Relaxed structures: P42/nmc Zn3P2(101) on R-3c AlF3(0001)

1 cell of Zn3P2(101) on 6 of AlF3(0001), with [010] along [1-100]; the film is strained by +3.9% and +3.9% in the plane and −2.0% along its normal. The learned potential PET-MAD placed the film on the substrate, for up to three pairs of terminations. DFT then relaxed up to 6 Å on each side of the interface, with the rest of the substrate held and the rest of the film rigid, and the same atoms of each slab alone.

The strained slab of P42/nmc Zn3P2(101) alone (64 P and 96 Zn atoms), relaxed in r2SCAN+rVV10:
160
Lattice="-7.1927 -4.1527 0 7.1927 -12.4581 0 0 0 38.4" pbc="T T F"
Zn 0.265 -7.307 7.503
Zn 0.223 -15.553 7.747
Zn 3.767 -13.378 7.746
Zn 0.335 -11.341 7.678
Zn 3.737 -9.38 7.692
P -2.193 -11.345 7.776
Zn -3.446 -4.976 7.814
Zn 0.097 -2.929 7.812
P 1.358 -13.458 7.905
P 5.038 -11.335 7.912
P 1.413 -9.285 7.859
P -2.113 -7.096 7.88
P -5.779 -5.149 7.918
P 1.268 -5.142 7.879
P -2.234 -2.985 7.939
Zn -4.311 -7.691 8.844
Zn -1.166 -13.093 9.019
Zn -1.717 -9.239 8.964
Zn 2.93 -6.558 8.96
Zn -0.779 -5.502 9.143
Zn 1.793 -13.424 10.242
Zn 1.508 -9.476 10.227
Zn -5.976 -4.81 10.225
Zn 4.801 -11.68 10.252
Zn -2.433 -2.636 10.258
P -4.569 -7.248 11.143
P -0.998 -13.439 11.244
P 2.605 -11.367 11.166
P -0.932 -9.276 11.211
P 2.565 -7.251 11.207
P -4.629 -3.071 11.235
P -0.96 -0.956 11.238
P -1.036 -5.066 11.375
Zn 0.166 -7.136 11.716
Zn -3.397 -9.271 11.769
Zn -3.346 -5.331 11.809
Zn 0.352 -3.201 11.809
Zn -0.124 -11.412 12.047
Zn 3.997 -9.031 12.035
Zn 0.077 -15.284 12.139
Zn 2.717 -11.602 13.469
Zn -4.274 -3.007 13.569
Zn -1.196 -1.242 13.569
Zn -1.093 -9.032 13.769
Zn 2.453 -6.978 13.767
Zn -4.556 -7.275 13.893
Zn -1.015 -5.117 13.925
P 0.173 -15.459 14.437
P 3.799 -13.434 14.441
P 0.246 -11.326 14.385
P -3.359 -9.312 14.359
P 3.728 -9.3 14.374
P 0.193 -7.165 14.431
P -3.467 -5.144 14.369
P 0.249 -3.016 14.371
Zn 1.042 -13.418 15.304
Zn -1.993 -11.738 15.256
Zn 5.157 -11.023 15.295
Zn 1.536 -9.533 15.327
Zn -5.922 -4.903 15.273
Zn 3.927 -13.675 16.733
Zn -3.519 -9.041 16.682
Zn -3.044 -5.155 16.713
Zn 0.044 -3.413 16.704
Zn 0.001 -6.847 16.751
P 1.482 -13.425 17.64
P -2.188 -11.409 17.572
P 4.956 -11.405 17.633
P 1.363 -9.257 17.647
P -2.234 -7.243 17.625
P -5.784 -5.138 17.565
P 1.479 -5.123 17.629
P -2.157 -3.113 17.568
Zn -0.978 -13.457 18.08
Zn 2.57 -11.293 18.114
Zn -0.903 -9.545 18.243
Zn 2.747 -7.443 18.241
Zn -4.919 -3.107 18.444
Zn -0.797 -0.727 18.431
Zn -4.718 -6.98 18.535
Zn -2.078 -3.298 19.866
Zn -1.876 -7.16 19.966
Zn 1.202 -5.396 19.966
Zn 1.305 -13.186 20.165
Zn 4.851 -11.132 20.163
Zn -2.158 -11.428 20.289
Zn 1.383 -9.271 20.321
P -0.961 -13.466 20.756
P 2.591 -11.318 20.828
P -1.069 -9.297 20.766
P -4.621 -7.155 20.834
P 2.647 -7.169 20.767
P -0.995 -5.129 20.837
P -4.548 -3.021 20.781
P -1.067 -0.996 20.77
Zn 0.405 -15.891 21.652
Zn 3.934 -13.687 21.724
Zn -3.524 -9.056 21.669
Zn -3.753 -5.114 21.7
Zn 0.362 -2.719 21.691
Zn -1.12 -13.195 23.078
Zn 2.399 -11.001 23.147
Zn -0.646 -9.308 23.109
Zn 2.442 -7.566 23.1
Zn -0.868 -5.37 23.13
P 0.21 -15.562 23.969
P 3.761 -13.411 24.043
P 0.165 -11.397 24.022
P -3.386 -9.291 23.962
P 3.878 -9.277 24.025
P 0.241 -7.267 23.965
P -3.312 -5.12 24.036
P 0.161 -3.101 24.03
Zn -5.773 -5.152 24.477
Zn -2.225 -2.989 24.511
Zn 1.495 -13.699 24.639
Zn 5.145 -11.597 24.637
Zn -2.521 -7.261 24.84
Zn 1.601 -4.88 24.828
Zn -2.319 -11.133 24.932
Zn 0.321 -7.452 26.262
Zn 0.522 -11.314 26.362
Zn 3.6 -9.549 26.362
Zn -3.49 -4.881 26.561
Zn 0.057 -2.827 26.56
Zn 0.233 -15.563 26.672
Zn 3.797 -13.44 26.672
P -5.761 -5.156 27.033
P 1.329 -13.435 27.188
P -2.193 -11.361 27.239
P 5.037 -11.301 27.19
P 1.405 -9.284 27.15
P -2.14 -7.179 27.16
P 1.356 -5.16 27.151
P -2.204 -3.015 27.243
Zn -1.365 -9.294 28.129
Zn -4.347 -7.638 28.099
Zn 2.785 -6.902 28.114
Zn -0.839 -5.387 28.149
Zn -1.097 -13.258 28.188
Zn -5.983 -4.798 29.284
Zn 2.145 -13.477 29.425
Zn 4.658 -12.025 29.424
Zn 1.592 -9.601 29.38
Zn -2.503 -2.521 29.526
P -4.551 -7.28 30.421
P -0.942 -9.258 30.469
P 2.549 -7.249 30.461
P -1.009 -5.111 30.477
P -4.667 -3.177 30.521
P -0.853 -0.971 30.515
P -0.998 -13.432 30.56
P 2.603 -11.366 30.617
Zn -3.353 -9.36 30.616
Zn 0.17 -7.153 30.645
Zn -3.336 -5.287 30.592
Zn 0.304 -3.18 30.587
Zn 0.08 -11.375 30.717
Zn 3.878 -9.187 30.722
Zn 0.146 -15.407 30.875

The interface (54 Al, 162 F, 64 P and 96 Zn atoms), relaxed in r2SCAN+rVV10:
376
Lattice="-7.1927 -4.1527 0 7.1927 -12.4581 0 0 0 60.48" pbc="T T F"
F 4.822 -10.887 6.821
F 2.425 -6.735 6.821
F 0.027 -2.582 6.821
Al 4.85 -11.019 8.447
Al 2.452 -6.866 8.447
Al 0.054 -2.714 8.447
F 0.794 -14.653 9.099
F -1.604 -10.5 9.099
F -4.001 -6.348 9.099
F -1.499 -13.886 9.248
F 3.439 -13.879 9.169
F 5.496 -12.41 9.206
F 3.335 -10.815 9.215
F -3.897 -9.733 9.248
F 1.041 -9.726 9.169
F 3.098 -8.257 9.206
F 0.938 -6.662 9.215
F -6.295 -5.58 9.248
F -1.356 -5.573 9.169
F 0.7 -4.105 9.206
F -1.46 -2.51 9.215
Al 4.717 -13.821 10.245
Al 2.319 -9.668 10.245
Al -0.079 -5.516 10.245
Al -0.014 -13.917 10.349
Al -2.411 -9.765 10.349
Al -4.809 -5.612 10.349
F 1.429 -13.498 11.282
F -0.931 -12.686 11.279
F 1.886 -11.046 11.319
F 3.833 -9.437 11.294
F -0.968 -9.345 11.282
F -3.328 -8.533 11.279
F -0.512 -6.894 11.319
F 1.435 -5.284 11.294
F -3.366 -5.192 11.282
F -5.726 -4.38 11.279
F -2.909 -2.741 11.319
F -0.963 -1.131 11.294
F -0.557 -15.247 11.356
F 3.889 -12.646 11.36
F -2.954 -11.094 11.356
F 1.491 -8.493 11.36
F -5.352 -6.941 11.356
F -0.906 -4.34 11.36
Al 2.407 -12.422 12.351
Al 0.009 -8.269 12.351
Al 4.785 -8.338 12.36
Al 2.387 -4.186 12.36
Al -2.388 -4.117 12.351
Al -0.01 -0.033 12.36
F 0.952 -15.515 13.388
F 2.864 -13.837 13.385
F 0.956 -12.183 13.403
F 5.752 -12.219 13.423
F -1.446 -11.362 13.388
F 3.343 -11.315 13.42
F 0.466 -9.684 13.385
F 5.31 -9.712 13.378
F 3.354 -8.067 13.423
F -1.442 -8.03 13.403
F -3.843 -7.209 13.388
F 0.946 -7.163 13.42
F 2.913 -5.56 13.378
F -1.931 -5.532 13.385
F -3.839 -3.878 13.403
F 0.956 -3.914 13.423
F -1.452 -3.01 13.42
F 0.515 -1.407 13.378
Al 0 -11.074 14.447
Al 4.795 -11.074 14.447
Al -2.398 -6.921 14.447
Al 2.398 -6.921 14.447
Al -4.795 -2.768 14.447
Al 0 -2.768 14.447
F 1.441 -14.115 15.487
F -0.485 -12.458 15.487
F 4.311 -12.458 15.487
F 1.441 -10.801 15.487
F 6.236 -10.801 15.487
F -0.957 -9.962 15.487
F 3.839 -9.962 15.487
F -2.882 -8.305 15.487
F 1.913 -8.305 15.487
F -0.957 -6.649 15.487
F 3.839 -6.649 15.487
F -3.354 -5.809 15.487
F 1.441 -5.809 15.487
F -5.28 -4.153 15.487
F -0.484 -4.153 15.487
F -3.354 -2.496 15.487
F 1.441 -2.496 15.487
F -0.956 -1.657 15.487
Al 0 -13.842 16.527
Al -2.398 -9.69 16.527
Al 2.398 -9.69 16.527
Al -4.795 -5.537 16.527
Al 0 -5.537 16.527
Al -2.398 -1.384 16.527
F 0.484 -15.227 17.567
F -1.441 -13.57 17.567
F 3.354 -13.57 17.567
F 0.957 -12.731 17.567
F 5.752 -12.731 17.567
F -1.913 -11.074 17.567
F 2.882 -11.074 17.567
F -3.839 -9.417 17.567
F 0.957 -9.417 17.567
F -1.441 -8.578 17.567
F 3.354 -8.578 17.567
F -4.311 -6.921 17.567
F 0.485 -6.921 17.567
F -6.236 -5.264 17.567
F -1.441 -5.264 17.567
F -3.839 -4.425 17.567
F 0.957 -4.425 17.567
F -1.913 -2.768 17.567
Al 2.398 -12.458 18.607
Al 0 -8.305 18.607
Al 4.795 -8.305 18.607
Al -2.398 -4.153 18.607
Al 2.398 -4.153 18.607
Al 0 0 18.607
F 1.913 -13.842 19.647
F -0.957 -12.186 19.647
F 3.839 -12.186 19.647
F 1.441 -11.346 19.647
F 6.236 -11.346 19.647
F -0.484 -9.69 19.647
F 4.311 -9.69 19.647
F -3.354 -8.033 19.647
F 1.441 -8.033 19.647
F -0.957 -7.194 19.647
F 3.839 -7.194 19.647
F -2.882 -5.537 19.647
F 1.913 -5.537 19.647
F -5.752 -3.88 19.647
F -0.956 -3.88 19.647
F -3.354 -3.041 19.647
F 1.441 -3.041 19.647
F -0.484 -1.384 19.647
Al 0 -11.074 20.687
Al 4.795 -11.074 20.687
Al -2.398 -6.921 20.687
Al 2.398 -6.921 20.687
Al -4.795 -2.768 20.687
Al 0 -2.768 20.687
F 0.971 -14.94 21.75
F -1.442 -14.104 21.725
F 3.366 -14.11 21.711
F 0.49 -12.454 21.711
F 5.31 -12.47 21.703
F -1.432 -10.799 21.728
F -3.841 -9.942 21.681
F -1.903 -8.309 21.717
F 2.911 -8.325 21.69
F -3.861 -6.655 21.715
F -4.328 -4.155 21.731
F -1.478 -2.542 21.698
F 0.938 -1.635 21.722
F 3.367 -10.847 21.76
F 0.987 -9.994 21.768
F 0.963 -6.644 21.765
F -1.439 -5.822 21.759
F 0.432 -4.139 21.79
Al -2.376 -1.389 22.722
Al 0.009 -13.81 22.789
Al -2.414 -9.704 22.752
Al 2.465 -9.687 22.778
Al -0.008 -5.556 22.829
Al -4.819 -5.547 22.775
F -2.984 -11.099 23.712
F -3.358 -8.573 23.746
F 1.515 -8.499 23.734
F -3.342 -5.295 23.734
F -0.855 -1.21 23.691
F -0.529 -15.266 23.756
F 1.462 -13.481 23.793
F -0.938 -12.69 23.808
F 3.885 -12.735 23.781
F -0.994 -9.404 23.826
F 3.903 -9.406 23.81
F -0.543 -6.989 23.838
F -5.355 -6.912 23.808
F -2.934 -2.726 23.811
F 1.93 -10.998 23.944
F 1.424 -5.236 23.867
F -5.711 -4.357 23.869
F -1.026 -4.553 23.983
Al 0.109 -8.386 24.767
Al -2.562 -4.111 24.807
Al -0.033 -0.043 24.807
Al -2.365 -12.357 24.885
Al 2.529 -12.386 24.871
Al -4.686 -8.242 24.882
F 5.54 -12.772 25.719
F -3.805 -7.191 25.841
F 3.629 -11.3 25.872
F -1.741 -11.191 25.9
F 5.369 -9.575 25.928
F 3.208 -8.206 25.889
F 0.785 -7.049 25.855
F 2.933 -5.57 25.88
F -1.454 -3.109 25.887
F 0.603 -1.358 25.903
F 0.418 -9.451 25.984
F 1 -3.992 26.001
F 0.007 -15.438 26.104
F -3.606 -4.323 26.054
F 2.141 -13.295 26.181
Al 5.334 -11.199 26.515
Al 2.322 -6.97 26.661
Al 0.024 -2.768 26.674
F 5.374 -11.305 28.15
F 2.133 -6.861 28.26
F -0.127 -2.695 28.281
Zn 6.148 -11.118 30.422
Zn 1.34 -11.016 30.625
Zn -1.062 -6.808 30.597
Zn -4.681 -4.847 30.554
Zn 2.51 -4.674 30.64
P -3.398 -2.696 30.604
Zn -0.855 -2.674 30.573
P 0.192 -8.894 30.762
P -3.42 -6.818 30.814
P 0.189 -0.595 30.787
P 0.144 -13.102 30.868
P 3.739 -10.976 30.949
P 0.147 -4.79 30.876
P 3.778 -6.756 30.987
Zn 4.905 -8.828 31.098
Zn 1.702 -14.653 31.852
Zn 4.334 -13.116 31.883
Zn -1.715 -9.581 31.892
Zn 1.748 -7.561 31.856
Zn -2.471 -4.262 32.05
Zn -0.135 -12.587 33.24
Zn -3.644 -7.099 33.21
Zn 0.293 -0.788 33.155
Zn 3.482 -10.458 33.285
Zn 0.531 -4.71 33.25
Zn 3.789 -6.825 33.606
Zn 0.227 -8.958 33.69
P 1.359 -15.187 34.107
P 5.033 -13.082 34.114
P 1.359 -10.994 34.107
P -2.211 -8.803 34.129
P 1.317 -6.797 34.13
P 1.37 -2.66 34.131
P 4.944 -8.855 34.18
P -2.232 -4.729 34.225
Zn 2.792 -13.449 34.985
Zn -1.138 -6.614 35.001
Zn -4.444 -4.429 35.023
Zn -1.366 -2.671 35.032
Zn 6.32 -11.244 35.056
Zn 1.266 -10.753 36.41
Zn -2.364 -9.276 36.432
Zn 1.741 -6.866 36.441
Zn 4.786 -8.558 36.479
Zn 1.519 -2.928 36.462
P 2.597 -13.12 37.301
P -1 -6.849 37.294
P 2.627 -4.824 37.297
P -0.929 -10.987 37.357
P 6.147 -10.969 37.375
P 2.551 -8.954 37.354
P -4.645 -4.811 37.362
P -0.926 -2.678 37.368
Zn -3.386 -2.71 37.809
Zn 0.162 -0.546 37.843
Zn 0.339 -13.307 37.969
Zn 3.882 -11.257 37.971
Zn -3.205 -6.59 38.16
Zn -0.134 -4.818 38.172
Zn 0.067 -8.691 38.264
Zn 2.707 -5.009 39.594
Zn -1.206 -11.259 39.694
Zn 2.908 -8.871 39.694
Zn -4.75 -4.537 39.892
Zn -1.103 -2.439 39.894
Zn 2.627 -13.139 40.018
Zn 6.168 -10.982 40.05
P 0.239 -13.033 40.496
P 3.716 -11.008 40.494
P -3.475 -6.86 40.499
P 0.236 -4.732 40.51
P -3.369 -2.719 40.484
P 0.163 -8.866 40.562
P 3.789 -6.841 40.566
P 0.183 -0.571 40.556
Zn 1.26 -10.768 41.398
Zn -2.046 -8.583 41.42
Zn 1.032 -6.825 41.429
Zn -2.003 -5.144 41.381
Zn 1.526 -2.94 41.452
Zn 0.034 -13.43 42.829
Zn 4.139 -11.019 42.838
Zn -3.529 -2.448 42.807
Zn 3.917 -7.081 42.858
Zn -0.009 -0.254 42.876
P 1.398 -11.002 43.69
P 5.025 -8.978 43.693
P -2.198 -4.815 43.697
P 1.469 -15.141 43.754
P 4.949 -13.108 43.75
P -2.247 -8.964 43.758
P 1.472 -6.831 43.765
P 1.353 -2.664 43.772
Zn -0.988 -6.863 44.205
Zn 2.56 -4.7 44.239
Zn -4.456 -5.002 44.366
Zn -0.913 -2.952 44.368
Zn -0.807 -10.744 44.556
Zn 2.264 -8.972 44.569
Zn 2.465 -12.844 44.66
Zn 5.105 -9.163 45.991
Zn 1.192 -15.413 46.091
Zn 5.306 -13.025 46.091
Zn -2.352 -8.691 46.288
Zn 1.295 -6.592 46.29
Zn -2.168 -4.835 46.414
Zn 1.373 -2.678 46.446
P -1.077 -11.014 46.895
P 2.634 -8.886 46.906
P -0.971 -6.872 46.881
P -4.556 -4.729 46.893
P -1.079 -2.704 46.891
P 2.561 -13.02 46.959
P 6.187 -10.994 46.962
P 2.581 -4.725 46.953
Zn 0.352 -12.736 47.816
Zn 3.43 -10.978 47.825
Zn 0.395 -9.298 47.778
Zn 3.924 -7.093 47.849
Zn -3.534 -2.463 47.794
Zn -1.131 -6.602 49.203
Zn -4.761 -5.126 49.225
Zn -0.656 -2.715 49.234
Zn 6.315 -11.235 49.255
Zn 2.389 -4.408 49.272
P 0.224 -0.66 50.004
P 0.189 -13.196 50.115
P 3.903 -11.056 50.124
P 0.225 -8.985 50.092
P -3.354 -6.8 50.141
P 3.774 -6.826 50.142
P 0.135 -4.768 50.136
P -3.371 -2.749 50.129
Zn 1.413 -11.033 50.609
Zn 4.946 -8.846 50.632
Zn 1.622 -14.923 50.998
Zn 4.668 -13.163 51.009
Zn -1.934 -9.37 50.957
Zn 1.637 -7.307 50.954
Zn -2.296 -4.616 51.142
Zn 0.457 -1.075 52.191
Zn -0.208 -12.439 52.354
Zn 3.44 -10.328 52.361
Zn -3.759 -7.373 52.371
Zn 0.836 -4.725 52.365
Zn 0.275 -9.077 53.012
P 1.46 -11.115 53.302
P -2.171 -8.912 53.325
P 1.364 -6.872 53.321
P 1.356 -15.211 53.385
P 5.054 -13.076 53.39
P 4.99 -8.919 53.379
P -2.198 -4.783 53.535
Zn 2.687 -13.247 53.586
Zn 3.782 -6.833 53.638
P 1.383 -2.676 53.604
Zn 6.192 -11.009 53.665
Zn -4.516 -4.68 53.704
Zn -1.124 -2.725 53.7
Zn -1.037 -6.78 53.757
